Relaxed structures: Pnma LaGaO3(001) on F-43m InAs(110)

2 cells of LaGaO3(001) on 3 of InAs(110), with [010] along [1-1-2]; the film is strained by −4.0% and −4.1% in the plane and +3.2% along its normal. The learned potential PET-MAD placed the film on the substrate, for up to three pairs of terminations. DFT then relaxed up to 6 Å on each side of the interface, with the rest of the substrate held and the rest of the film rigid, and the same atoms of each slab alone.

The interface (33 As, 28 Ga, 33 In, 28 La and 84 O atoms), relaxed in r2SCAN+rVV10:
206
Lattice="4.3047 6.0877 0 -8.6093 6.0877 0 0 0 56" pbc="T T F"
As -2.147 1.722 6.626
As -6.452 7.81 6.626
As -2.147 7.81 6.626
In 0.003 0.433 7.358
In -4.302 6.521 7.358
In 0.003 6.521 7.358
In -2.143 3.034 8.937
In -6.447 9.122 8.937
In -2.143 9.122 8.937
As -4.296 4.554 9.06
As 0.009 4.554 9.06
As -4.296 10.642 9.06
In 0.003 0.021 11.212
As -2.148 1.553 11.153
In -4.301 6.109 11.212
In 0.003 6.109 11.212
As -6.453 7.641 11.153
As -2.148 7.641 11.153
In -2.152 3.044 13.329
In 2.152 3.044 13.329
As -4.305 4.566 13.329
As 0 4.566 13.329
In -2.152 9.132 13.329
As -4.305 10.653 13.329
In 0 0 15.481
As -2.152 1.522 15.481
In -4.305 6.088 15.481
In 0 6.088 15.481
As -6.457 7.61 15.481
As -2.152 7.61 15.481
In -2.152 3.044 17.634
In 2.152 3.044 17.634
As -4.305 4.566 17.634
As 0 4.566 17.634
In -2.152 9.132 17.634
As -4.305 10.653 17.634
In 0 0 19.786
As -2.152 1.522 19.786
In -4.305 6.088 19.786
In 0 6.088 19.786
As -6.457 7.61 19.786
As -2.152 7.61 19.786
In -2.152 3.044 21.938
In 2.152 3.044 21.938
As -4.305 4.566 21.938
As 0 4.566 21.938
In -2.152 9.132 21.938
As -4.305 10.653 21.938
In -0.026 6.156 24.032
As -6.418 7.551 23.98
As -2.147 1.553 24.14
In -4.276 6.031 24.128
In -8.6 6.097 24.074
As -2.184 7.65 24.152
In -6.382 9.195 25.977
As 0.012 4.51 26.073
As -4.256 10.673 26.222
In -2.194 3.082 26.329
As -4.359 4.552 26.328
In -2.168 9.077 26.412
In 0.022 0.416 27.998
In 0.085 6.161 28.04
In -4.419 6.37 28.25
As -6.483 7.943 28.175
As -2.172 1.668 28.558
As -2.107 7.523 28.57
O -0.124 5.4 30.053
O -4.086 3.442 30.182
O -8.308 6.31 30.167
O -4.554 8.653 30.297
O -4.444 6.014 30.561
O 0.073 2.897 30.927
La -2.125 4.368 30.952
Ga -0.952 1.331 31.192
La -6.439 7.548 31.193
La -0.009 7.522 31.231
Ga -3.301 7.581 31.189
Ga -5.202 4.432 31.32
Ga 0.962 4.491 31.322
La -4.269 10.521 31.43
O 2.171 5.936 31.472
O -2.127 9.097 31.598
O -2.182 6.423 32.264
O -2.134 2.404 32.414
O 2.162 3.499 32.54
O -6.352 5.498 32.536
O -0.019 0.877 32.861
O -4.213 4.035 32.873
O 0.006 4.973 32.878
O -4.238 7.98 32.915
O -0.027 7.529 33.661
O -4.243 10.532 33.817
Ga -3.211 2.949 34.064
La 0.009 2.925 34.105
Ga -7.519 6.008 34.114
La -4.263 5.996 34.149
Ga -1.06 5.987 34.072
La 2.16 5.992 34.054
Ga -5.345 9.018 34.129
La -2.126 9.075 34.088
O -2.107 4.456 34.483
O -6.457 7.528 34.478
O -2.249 1.938 35.432
O 2.231 3.979 35.408
O -2.088 7.016 35.359
O -6.539 5.02 35.495
O -0.113 0.417 35.575
O -4.403 3.448 35.567
O 0.095 5.533 35.633
O -4.226 8.544 35.671
O 0.011 2.957 36.514
O -4.293 6.001 36.514
Ga -1.051 1.423 36.938
La -2.089 4.436 36.936
Ga -5.356 4.467 36.938
Ga 1.102 4.468 36.939
La -6.394 7.48 36.936
Ga -3.203 7.511 36.939
La -0.013 7.538 36.945
La -4.318 10.582 36.945
O 2.19 5.979 37.364
O -2.115 9.023 37.364
O 0.232 0.859 38.295
O 2.074 3.426 38.276
O -4.073 3.903 38.295
O -2.231 6.469 38.276
O -1.921 2.382 38.425
O -0.077 4.949 38.445
O -6.226 5.425 38.425
O -4.382 7.992 38.445
O 0.037 7.502 39.357
O -4.268 10.545 39.357
Ga -3.203 2.945 39.783
La 0.062 2.915 39.787
Ga -7.508 5.989 39.783
La -4.243 5.959 39.787
Ga -1.051 5.989 39.782
La 2.139 6.016 39.777
Ga -5.356 9.033 39.782
La -2.166 9.06 39.777
O -2.141 4.479 40.208
O -6.446 7.522 40.208
O -0.183 0.466 41.136
O -4.488 3.51 41.136
O 2.278 3.986 41.117
O -2.027 7.03 41.117
O -2.337 1.988 41.271
O -6.641 5.032 41.271
O 0.126 5.508 41.289
O -4.178 8.552 41.289
O 0.011 2.957 42.199
O -4.293 6.001 42.199
Ga -1.051 1.423 42.624
La -2.089 4.436 42.621
Ga -5.356 4.467 42.624
Ga 1.102 4.468 42.625
La -6.394 7.48 42.621
Ga -3.203 7.511 42.625
La -0.013 7.538 42.631
La -4.318 10.582 42.631
O 2.19 5.979 43.05
O -2.115 9.023 43.05
O 0.232 0.859 43.98
O -1.95 2.403 44.021
O 2.074 3.426 43.962
O -4.073 3.903 43.98
O -6.255 5.447 44.021
O -2.231 6.469 43.962
O -0.037 4.965 44.166
O -4.342 8.009 44.166
O 0.012 7.517 45.074
O -4.293 10.561 45.074
La 2.165 5.981 45.428
La -2.139 9.024 45.428
Ga -3.201 2.935 45.461
La 0.035 2.908 45.499
Ga -7.506 5.979 45.461
La -4.269 5.952 45.499
Ga -1.042 5.979 45.475
Ga -5.346 9.023 45.475
O -2.128 4.459 45.832
O -6.433 7.503 45.832
O 2.156 3.953 46.647
O -2.149 6.997 46.647
O -2.143 1.915 46.666
O -6.447 4.959 46.666
O -0.033 0.442 47.058
O -4.337 3.486 47.058
O 0.064 5.464 47.132
O -4.241 8.508 47.132
O 0.022 2.936 48.164
O -4.283 5.98 48.164
Ga -1.26 1.501 48.276
Ga 1.297 4.398 48.275
Ga -5.564 4.545 48.276
La -2.128 4.472 48.269
Ga -3.007 7.442 48.275
La -6.433 7.516 48.269
La 0.017 7.528 48.498
La -4.288 10.572 48.498
O 2.201 5.987 48.797
O -2.104 9.031 48.797
O -2.446 2.522 49.385
O -6.75 5.565 49.385
O -1.829 6.428 49.381
O -6.134 9.471 49.381

The strained slab of Pnma LaGaO3(001) alone (28 Ga, 28 La and 84 O atoms), relaxed in r2SCAN+rVV10:
140
Lattice="4.3047 6.0877 0 -8.6093 6.0877 0 0 0 33.6" pbc="T T F"
O -3.981 3.392 7.204
O -0.269 5.547 7.215
O -8.285 6.436 7.205
O -4.573 8.591 7.215
O 0.019 2.951 7.826
O -4.287 5.995 7.826
La -2.127 4.467 8.083
La -6.431 7.511 8.084
Ga -0.856 1.355 8.305
Ga -5.161 4.399 8.306
Ga 0.908 4.543 8.316
La 0.024 7.516 8.302
Ga -3.397 7.587 8.316
La -4.281 10.56 8.303
O 2.176 5.999 8.42
O -2.129 9.043 8.42
O 2.158 3.483 9.438
O -2.147 6.526 9.437
O -2.096 2.414 9.465
O -6.4 5.458 9.466
O 0.005 0.921 9.934
O -4.299 3.965 9.934
O 0.06 4.977 9.959
O -4.244 8.02 9.96
O 0.034 7.51 10.75
O -4.27 10.553 10.75
Ga -3.205 2.95 11.113
Ga -7.51 5.994 11.113
Ga -1.055 6.002 11.116
La 2.173 6.015 11.068
Ga -5.36 9.046 11.116
La -2.132 9.058 11.068
La 0.03 2.945 11.158
La -4.275 5.989 11.158
O -2.125 4.473 11.488
O -6.43 7.517 11.488
O 2.217 3.989 12.396
O -2.088 7.033 12.396
O -2.224 1.951 12.473
O -6.528 4.995 12.473
O -0.09 0.407 12.608
O -4.395 3.45 12.608
O 0.075 5.524 12.686
O -4.23 8.568 12.686
O 0.014 2.962 13.535
O -4.29 6.005 13.535
Ga -1.048 1.427 13.96
La -2.086 4.44 13.957
Ga -5.353 4.471 13.96
Ga 1.105 4.472 13.961
La -6.391 7.484 13.957
Ga -3.2 7.516 13.961
La -0.01 7.543 13.967
La -4.315 10.587 13.967
O 2.193 5.983 14.386
O -2.112 9.027 14.386
O 0.235 0.863 15.316
O 2.077 3.43 15.298
O -4.07 3.907 15.316
O -2.227 6.474 15.298
O -1.918 2.386 15.447
O -6.223 5.43 15.447
O -0.074 4.953 15.467
O -4.379 7.997 15.467
O 0.04 7.506 16.378
O -4.264 10.55 16.378
Ga -3.2 2.95 16.804
La 0.065 2.92 16.809
Ga -7.505 5.993 16.804
La -4.24 5.963 16.809
Ga -1.048 5.994 16.804
La 2.142 6.02 16.799
Ga -5.353 9.037 16.804
La -2.163 9.064 16.799
O -2.138 4.483 17.229
O -6.443 7.527 17.229
O 2.281 3.99 18.139
O -2.024 7.034 18.139
O -0.18 0.47 18.158
O -4.485 3.514 18.158
O -2.333 1.992 18.292
O -6.638 5.036 18.292
O 0.129 5.513 18.31
O -4.175 8.556 18.31
O 0.014 2.962 19.221
O -4.29 6.005 19.221
Ga -1.048 1.427 19.646
La -2.086 4.44 19.643
Ga -5.353 4.471 19.646
Ga 1.105 4.472 19.647
La -6.391 7.484 19.643
Ga -3.2 7.516 19.647
La -0.01 7.543 19.653
La -4.315 10.587 19.653
O 2.193 5.983 20.072
O -2.112 9.027 20.072
O 0.235 0.863 21.002
O -1.947 2.408 21.043
O 2.077 3.43 20.983
O -4.07 3.907 21.002
O -6.252 5.451 21.043
O -2.227 6.474 20.983
O -0.034 4.969 21.187
O -4.339 8.013 21.187
O 0.015 7.521 22.095
O -4.29 10.565 22.095
La 2.168 5.985 22.45
La -2.136 9.029 22.45
Ga -3.198 2.94 22.483
La 0.038 2.912 22.521
Ga -7.503 5.983 22.483
La -4.266 5.956 22.521
Ga -1.038 5.983 22.497
Ga -5.343 9.027 22.497
O -2.125 4.463 22.853
O -6.43 7.507 22.853
O -2.14 1.919 23.688
O 2.159 3.958 23.669
O -6.444 4.963 23.688
O -2.146 7.001 23.669
O -0.029 0.446 24.079
O -4.334 3.49 24.079
O 0.067 5.469 24.154
O -4.238 8.512 24.154
O 0.025 2.94 25.186
O -4.28 5.984 25.186
Ga -1.257 1.505 25.298
Ga 1.3 4.402 25.296
Ga -5.561 4.549 25.298
La -2.125 4.476 25.29
Ga -3.004 7.446 25.296
La -6.43 7.52 25.29
La 0.02 7.532 25.52
La -4.285 10.576 25.52
O 2.204 5.991 25.819
O -2.101 9.035 25.819
O -2.442 2.526 26.407
O -6.747 5.57 26.407
O -1.826 6.432 26.402
O -6.131 9.476 26.402

The interface (33 As, 28 Ga, 33 In, 28 La and 84 O atoms), relaxed in r2SCAN+rVV10:
206
Lattice="4.3047 6.0877 0 -8.6093 6.0877 0 0 0 56" pbc="T T F"
As -2.147 1.722 6.617
As -6.452 7.81 6.617
As -2.147 7.81 6.617
In 0.003 0.433 7.35
In -4.302 6.521 7.35
In 0.003 6.521 7.35
In -2.143 3.034 8.929
In -6.447 9.122 8.929
In -2.143 9.122 8.929
As -4.296 4.554 9.051
As 0.009 4.554 9.051
As -4.296 10.642 9.051
As -2.148 1.553 11.144
As -6.453 7.641 11.144
As -2.148 7.641 11.144
In 0.003 0.021 11.203
In -4.301 6.109 11.203
In 0.003 6.109 11.203
In -2.152 3.044 13.32
In 2.152 3.044 13.32
As -4.305 4.566 13.32
As 0 4.566 13.32
In -2.152 9.132 13.32
As -4.305 10.653 13.32
In 0 0 15.473
As -2.152 1.522 15.473
In -4.305 6.088 15.473
In 0 6.088 15.473
As -6.457 7.61 15.473
As -2.152 7.61 15.473
In -2.152 3.044 17.625
In 2.152 3.044 17.625
As -4.305 4.566 17.625
As 0 4.566 17.625
In -2.152 9.132 17.625
As -4.305 10.653 17.625
In 0 0 19.777
As -2.152 1.522 19.777
In -4.305 6.088 19.777
In 0 6.088 19.777
As -6.457 7.61 19.777
As -2.152 7.61 19.777
In -2.152 3.044 21.93
In 2.152 3.044 21.93
As -4.305 4.566 21.93
As 0 4.566 21.93
In -2.152 9.132 21.93
As -4.305 10.653 21.93
In -0.031 6.152 24.026
As 2.174 7.568 24.009
In -4.348 6.096 24.053
As -6.479 7.596 24.066
As -2.206 7.644 24.119
In -4.288 12.084 24.18
In -2.242 3.134 26.016
As 0.022 4.453 26.015
As -4.431 4.584 26.204
In -6.419 9.113 26.201
In -2.193 9.058 26.376
As -4.312 10.697 26.477
In 0.425 6.005 28.023
As -2.37 1.933 28.24
In -4.601 6.299 28.189
As -2.019 7.094 28.215
In -0.212 0.516 28.349
As -6.586 7.973 28.55
O 1.071 5.719 30.153
O -5.106 5.818 30.22
O -3.519 9.171 30.215
Ga -2.003 8.099 30.38
O -0.926 2.984 30.504
O 3.859 6.217 30.626
O -0.611 9.291 30.946
Ga 2.484 5.055 31.348
La 1.404 7.991 31.333
Ga 0.284 1.956 31.437
Ga -3.998 4.956 31.414
O -2.718 6.491 31.412
La -0.709 5.012 31.483
La -4.998 7.997 31.476
La -2.762 10.925 31.49
O 1.611 3.385 31.645
O -2.854 4.006 32.588
O -7.21 7.002 32.597
O -4.849 10.487 32.739
O 1.713 5.982 32.808
O -0.535 7.369 32.926
O -4.979 5.489 32.959
O -2.673 8.92 32.961
O -0.701 2.347 33.051
O -0.574 4.885 33.854
O -4.993 7.999 33.864
La -2.742 6.587 34.094
La 1.487 3.448 34.205
La -0.651 9.433 34.207
Ga -1.718 3.439 34.291
La 3.67 6.432 34.285
Ga -6.011 6.479 34.294
Ga 0.434 6.489 34.26
Ga -3.89 9.525 34.256
O -2.848 11.104 34.604
O 1.477 8.051 34.663
O -2.713 4.537 35.519
O -7.045 7.536 35.55
O -5.144 10.081 35.618
O 1.352 5.519 35.669
O -0.837 7.011 35.659
O -2.985 8.571 35.719
O -0.573 2.96 35.802
O -4.894 6.009 35.794
O 3.648 6.495 36.658
O -0.657 9.539 36.658
Ga 0.434 1.918 37.084
Ga -3.871 4.962 37.084
La -0.682 4.989 37.09
Ga 2.586 4.961 37.083
La -4.986 8.033 37.09
Ga -1.719 8.005 37.083
La 1.547 7.974 37.08
La -2.758 11.018 37.08
O 1.522 3.429 37.509
O -2.783 6.473 37.509
O -2.898 3.92 38.421
O -7.203 6.963 38.421
O -0.436 7.441 38.439
O -4.741 10.485 38.439
O -0.745 2.399 38.59
O -5.05 5.443 38.59
O 1.715 5.92 38.57
O -2.59 8.963 38.57
O -0.631 4.952 39.501
O -4.936 7.996 39.501
Ga -1.719 3.44 39.927
La 1.47 3.466 39.922
Ga -6.024 6.484 39.927
La -2.834 6.51 39.922
Ga 0.433 6.483 39.927
La 3.699 6.453 39.932
Ga -3.872 9.527 39.927
La -0.606 9.497 39.932
O 1.495 8.017 40.352
O -2.809 11.06 40.352
O -2.695 4.48 41.262
O -0.851 7.048 41.281
O -7 7.524 41.262
O -5.156 10.092 41.281
O -0.542 2.959 41.434
O 1.3 5.526 41.416
O -4.846 6.003 41.434
O -3.005 8.57 41.416
O 3.648 6.495 42.344
O -0.657 9.539 42.344
Ga 0.434 1.918 42.77
Ga -3.871 4.962 42.77
La -0.682 4.989 42.776
Ga 2.586 4.961 42.769
La -4.986 8.033 42.776
Ga -1.719 8.005 42.769
La 1.547 7.974 42.766
La -2.758 11.018 42.766
O 1.522 3.429 43.194
O -2.783 6.473 43.194
O -2.898 3.92 44.107
O -7.203 6.963 44.107
O -0.436 7.441 44.125
O -4.741 10.485 44.125
O -0.749 2.392 44.269
O -5.054 5.435 44.269
O 1.727 5.926 44.253
O -2.578 8.969 44.253
O -0.597 4.925 45.209
O -4.901 7.969 45.209
Ga -1.711 3.428 45.607
La 1.46 3.472 45.583
Ga -6.016 6.471 45.607
La -2.845 6.516 45.583
Ga 0.442 6.478 45.608
Ga -3.863 9.521 45.608
La 3.671 6.47 45.672
La -0.633 9.514 45.672
O 1.461 8.037 46.017
O -2.844 11.081 46.017
O -2.738 4.473 46.857
O -0.881 7.091 46.865
O -7.042 7.517 46.857
O -5.186 10.135 46.865
O -0.56 2.858 47.142
O 1.368 5.578 47.135
O -4.865 5.902 47.142
O -2.936 8.621 47.135
Ga 0.603 1.884 48.433
Ga 2.673 4.807 48.438
Ga -3.701 4.928 48.433
O 3.52 6.58 48.399
Ga -1.632 7.851 48.438
La 1.501 8.007 48.444
O -0.784 9.624 48.399
La -2.804 11.051 48.444
La -0.648 4.963 48.564
La -4.953 8.007 48.564
O 1.28 3.599 48.999
O -3.024 6.643 48.999
O -2.497 3.919 49.496
O -6.802 6.963 49.496
O -0.276 7.053 49.503
O -4.58 10.097 49.503

The strained slab of Pnma LaGaO3(001) alone (28 Ga, 28 La and 84 O atoms), relaxed in r2SCAN+rVV10:
140
Lattice="4.3047 6.0877 0 -8.6093 6.0877 0 0 0 33.6" pbc="T T F"
O -0.994 2.976 7.239
O 1.088 5.924 7.236
O -5.299 6.02 7.239
O -3.217 8.967 7.236
O 3.818 6.348 7.746
O -0.486 9.392 7.747
La 1.453 8.021 8.146
La -2.852 11.065 8.145
Ga 0.204 1.97 8.297
O 1.585 3.364 8.335
Ga -4.101 5.014 8.297
La -0.709 4.984 8.27
Ga 2.436 5.13 8.295
O -2.72 6.408 8.335
La -5.013 8.028 8.27
Ga -1.868 8.174 8.295
O -2.937 4.043 9.574
O -7.241 7.087 9.574
O -0.567 7.401 9.58
O -4.872 10.445 9.58
O -0.761 2.423 9.873
O -5.066 5.467 9.873
O 1.688 5.894 9.867
O -2.616 8.938 9.867
O -0.652 4.946 10.708
O -4.957 7.99 10.708
Ga -1.785 3.469 11.116
La 1.435 3.471 11.053
Ga -6.09 6.513 11.116
La -2.87 6.515 11.053
Ga 0.363 6.505 11.115
La 3.649 6.47 11.145
Ga -3.942 9.549 11.115
La -0.656 9.513 11.145
O 1.392 8.065 11.51
O -2.912 11.109 11.51
O -2.748 4.513 12.444
O -7.053 7.557 12.444
O -0.933 7.06 12.455
O -5.238 10.104 12.455
O -0.615 2.959 12.628
O 1.239 5.563 12.616
O -4.92 6.003 12.628
O -3.065 8.607 12.616
O 3.592 6.511 13.528
O -0.712 9.555 13.528
Ga 0.378 1.934 13.954
Ga -3.927 4.978 13.954
La -0.737 5.005 13.96
Ga 2.53 4.977 13.953
La -5.042 8.049 13.96
Ga -1.775 8.021 13.953
La 1.492 7.99 13.95
La -2.813 11.034 13.95
O 1.466 3.445 14.379
O -2.839 6.489 14.379
O -2.954 3.936 15.291
O -7.259 6.979 15.291
O -0.492 7.457 15.309
O -4.796 10.501 15.309
O 1.659 5.936 15.44
O -2.645 8.979 15.44
O -0.801 2.415 15.46
O -5.106 5.459 15.46
O -0.687 4.968 16.371
O -4.991 8.012 16.371
Ga -1.775 3.456 16.797
La 1.415 3.482 16.792
Ga -6.079 6.5 16.797
La -2.89 6.526 16.792
Ga 0.378 6.499 16.797
La 3.643 6.469 16.802
Ga -3.927 9.543 16.797
La -0.662 9.513 16.802
O 1.44 8.033 17.222
O -2.865 11.076 17.222
O -2.751 4.496 18.132
O -7.055 7.54 18.132
O -0.907 7.064 18.151
O -5.211 10.108 18.151
O -0.597 2.975 18.304
O 1.244 5.542 18.285
O -4.902 6.019 18.304
O -3.06 8.586 18.285
O 3.592 6.511 19.214
O -0.712 9.555 19.214
Ga 0.378 1.934 19.64
Ga -3.927 4.978 19.64
La -0.737 5.005 19.646
Ga 2.53 4.977 19.639
La -5.042 8.049 19.646
Ga -1.775 8.021 19.639
La 1.492 7.99 19.636
La -2.813 11.034 19.636
O 1.466 3.445 20.065
O -2.839 6.489 20.065
O -2.954 3.936 20.977
O -7.259 6.979 20.977
O -0.492 7.457 20.995
O -4.796 10.501 20.995
O -0.805 2.408 21.139
O -5.109 5.451 21.139
O 1.671 5.942 21.123
O -2.634 8.985 21.123
O -0.652 4.941 22.079
O -4.957 7.985 22.079
Ga -1.767 3.444 22.477
La 1.404 3.488 22.453
Ga -6.071 6.487 22.477
La -2.9 6.532 22.453
Ga 0.386 6.494 22.479
La 3.616 6.486 22.542
Ga -3.918 9.537 22.479
La -0.689 9.53 22.542
O 1.405 8.053 22.887
O -2.899 11.097 22.887
O -2.793 4.489 23.727
O -0.937 7.107 23.735
O -7.098 7.533 23.727
O -5.242 10.151 23.735
O -0.616 2.874 24.012
O 1.313 5.594 24.005
O -4.92 5.918 24.012
O -2.992 8.637 24.005
Ga 0.548 1.9 25.303
Ga 2.617 4.823 25.308
Ga -3.757 4.944 25.303
O 3.465 6.596 25.269
Ga -1.688 7.867 25.308
La 1.445 8.023 25.314
O -0.84 9.64 25.269
La -2.86 11.066 25.314
La -0.704 4.979 25.434
La -5.008 8.023 25.434
O 1.225 3.615 25.869
O -3.08 6.659 25.869
O -2.553 3.935 26.367
O -6.857 6.979 26.367
O -0.331 7.069 26.373
O -4.636 10.113 26.373
